Relaxed surfaces of LiZnGaAs2 (P-4m2)

Miller indices refer to the conventional cell with roughly a = 4.1 Å, c = 5.8 Å. A slab's termination, or an adsorbate's site, needn't be the most stable one. Unless it was free, the lattice is the bulk crystal's, which may come from another functional.

A (112) slab (12 As, 6 Ga, 6 Li and 6 Zn atoms), relaxed in r2SCAN+rVV10:
30
Lattice="5.7287 0 0 0 8.1801 0 0 0 24.322" pbc="T T F"
Li 5.546 1.899 6.669
As 1.545 0.074 6.933
As 1.264 4.14 6.87
Ga 2.479 6.107 7.498
Zn 2.567 2.239 7.573
Zn 0.118 0.084 9.011
Ga 0.099 4.158 9.049
As 4.373 6.184 9.049
Li 2.99 0.095 9.089
As 4.427 2.153 9.128
As 1.485 0.137 11.142
As 1.519 4.19 11.107
Li 0.056 6.237 11.137
Ga 2.94 2.153 11.15
Zn 2.942 6.27 11.16
Ga 0.075 0.165 13.172
As 4.349 2.182 13.18
Zn 0.078 4.229 13.162
Li 2.92 4.262 13.185
As 4.384 6.309 13.215
As 1.563 0.165 15.194
Li 0.125 2.224 15.233
Zn 2.982 2.235 15.311
As 1.509 4.315 15.273
Ga 2.963 6.341 15.273
Zn 5.431 0.08 16.749
Ga 5.343 4.392 16.824
As 4.41 2.245 17.389
As 4.128 6.359 17.452
Li 2.681 0.42 17.653

A (100) slab (16 As, 8 Ga, 8 Li and 8 Zn atoms), relaxed in r2SCAN+rVV10:
40
Lattice="4.0508 0 0 0 11.6786 0 0 0 30.2631" pbc="T T F"
As 2.025 1.471 6.814
Li 0 3.245 6.8
Ga 0 0.424 7.63
As 0 4.384 8.945
Zn 2.025 2.962 9.051
As 0 10.192 9.076
Zn 2.025 8.972 9.379
Ga 0 5.715 10.941
Li 0 2.878 10.964
As 2.025 7.193 11.041
As 2.025 1.352 11.061
Li 0 8.649 11.216
Ga 0 11.622 11.202
As 0 4.359 13.048
Zn 2.025 2.866 13.062
Zn 2.025 8.685 13.14
As 0 10.162 13.175
As 2.025 1.361 15.119
Li 0 2.848 15.051
Ga 0 5.768 15.069
As 2.025 7.201 15.144
Li 0 8.687 15.212
Ga 0 11.607 15.194
Zn 2.025 2.845 17.123
As 0 4.323 17.088
Zn 2.025 8.705 17.201
As 0 10.198 17.216
Li 0 2.81 19.047
Ga 0 5.783 19.062
As 2.025 1.354 19.222
As 2.025 7.191 19.202
Li 0 8.717 19.299
Ga 0 11.555 19.322
Zn 2.025 3.133 20.884
As 0 4.353 21.188
Zn 2.025 8.802 21.212
As 0 10.223 21.318
Ga 0 6.263 22.633
As 2.025 7.31 23.449
Li 0 9.084 23.463

A (113) slab (28 As, 14 Ga, 14 Li and 14 Zn atoms), relaxed in r2SCAN+rVV10:
70
Lattice="5.7287 0 0 0 20.7785 0 0 0 25.3293" pbc="T T F"
As 1.26 3.646 7.206
As 4.055 14.221 7.214
Li 3.788 3.083 7.274
Zn 5.704 12.782 7.888
As 1.516 7.709 8.069
As 4.464 18.153 8.131
Ga 2.338 5.454 8.246
Li 2.816 20.092 8.221
Ga 5.367 15.957 8.267
Li 5.646 9.556 8.35
As 4.337 1.291 8.956
Zn 2.681 9.527 9.082
As 1.563 11.657 9.14
Zn 5.577 20.062 9.166
Ga 0.233 3.117 9.333
Ga 2.998 13.691 9.404
As 4.375 5.196 9.722
As 1.554 15.678 9.783
Zn 0.102 7.261 10.134
Li 3.018 7.223 10.216
Zn 3.062 17.731 10.185
Li 0.197 17.723 10.272
As 4.452 9.316 10.708
As 1.674 19.733 10.702
Ga 3.074 0.972 11.013
Ga 0.095 11.338 11.125
As 1.541 2.884 11.444
As 4.384 13.316 11.448
Li 0.046 4.866 11.777
Zn 2.962 4.904 11.816
Zn 0.119 15.34 11.864
Li 2.95 15.355 11.866
As 1.503 6.923 12.225
As 4.428 17.344 12.274
Ga 2.893 8.933 12.665
Ga 0.163 19.322 12.665
As 4.428 0.522 13.056
As 1.503 10.943 13.104
Zn 0.119 2.526 13.465
Li 2.95 2.511 13.464
Zn 2.962 12.962 13.513
Li 0.046 13 13.553
As 4.384 4.55 13.882
As 1.541 14.982 13.885
Ga 0.095 6.529 14.204
Ga 3.074 16.894 14.317
As 4.452 8.551 14.622
As 1.674 18.912 14.627
Li 0.197 0.143 15.058
Zn 3.062 0.135 15.144
Li 3.018 10.643 15.114
Zn 0.102 10.605 15.195
As 1.554 2.188 15.546
As 4.375 12.67 15.607
Ga 2.998 4.175 15.926
Ga 0.233 14.75 15.996
As 1.563 6.209 16.19
Zn 2.681 8.339 16.247
Zn 5.577 18.583 16.163
As 4.337 16.575 16.374
Li 5.646 8.31 16.979
Ga 5.367 1.909 17.062
Ga 2.338 12.412 17.083
Li 2.816 18.553 17.109
As 4.464 20.492 17.198
As 1.516 10.157 17.26
Zn 5.704 5.084 17.441
As 4.055 3.645 18.115
As 1.26 14.22 18.123
Li 3.788 14.783 18.055

A (001) slab (12 As, 6 Ga, 6 Li and 6 Zn atoms), relaxed in r2SCAN+rVV10:
30
Lattice="5.7287 0 0 0 5.7287 0 0 0 31.5778" pbc="T T F"
Li 0 0 7.066
Zn 2.864 0 8.388
As 4.493 1.632 8.449
As 1.236 4.097 8.449
Ga 0 0 9.935
Ga 2.864 2.864 9.907
As 1.453 1.427 11.383
As 4.276 4.302 11.383
Li 0 0 12.853
Zn 2.864 0 12.887
Zn 0 2.864 12.851
Li 2.864 2.864 12.872
As 4.308 1.434 14.356
As 1.421 4.295 14.356
Ga 0 0 15.793
Ga 2.864 2.864 15.785
As 1.443 1.43 17.222
As 4.285 4.298 17.222
Li 0 0 18.706
Zn 2.864 0 18.727
Zn 0 2.864 18.691
Li 2.864 2.864 18.725
As 4.317 1.437 20.195
As 1.411 4.291 20.195
Ga 2.864 2.864 21.643
Ga 0 0 21.671
As 1.629 1.232 23.129
As 4.1 4.496 23.129
Zn 0 2.864 23.19
Li 2.864 2.864 24.512

A (112) slab (18 As, 9 Ga, 9 Li and 9 Zn atoms), relaxed in r2SCAN+rVV10 with the first 15 atoms held:
45
Lattice="5.7287 0 0 0 8.1801 0 0 0 30.456" pbc="T T F"
Ga 0 0.156 13.183
As 4.297 2.182 13.164
Zn 0 4.246 13.183
Li 2.864 4.246 13.183
As 4.297 6.311 13.203
As 1.432 0.176 15.209
Li 0 2.241 15.228
Zn 2.864 2.241 15.228
As 1.432 4.305 15.247
Ga 2.864 6.331 15.228
Zn 0 0.235 17.273
Li 2.864 0.235 17.273
As 4.297 2.299 17.292
Ga 0 4.325 17.273
As 4.297 6.35 17.253
Li 5.475 1.893 6.67
As 1.472 0.072 6.932
As 1.184 4.138 6.87
Ga 2.407 6.103 7.493
Zn 2.495 2.242 7.568
Zn 0.044 0.084 9.01
As 4.299 6.183 9.049
Li 2.912 0.092 9.096
As 4.347 2.151 9.132
Ga 0.022 4.154 9.05
As 1.406 0.133 11.145
Ga 2.854 2.15 11.149
As 1.435 4.189 11.115
Li 5.711 6.24 11.138
Zn 2.86 6.261 11.147
As 1.435 0.292 19.341
Ga 2.854 2.331 19.307
As 1.406 4.348 19.311
Zn 2.86 6.401 19.309
Li 5.711 6.421 19.318
As 4.347 2.331 21.324
Ga 0.022 0.327 21.406
Zn 0.044 4.397 21.446
Li 2.912 4.389 21.36
As 4.299 6.478 21.407
Zn 2.495 2.24 22.888
Ga 2.407 6.558 22.963
As 1.472 4.409 23.524
As 1.184 0.343 23.586
Li 5.475 2.588 23.786
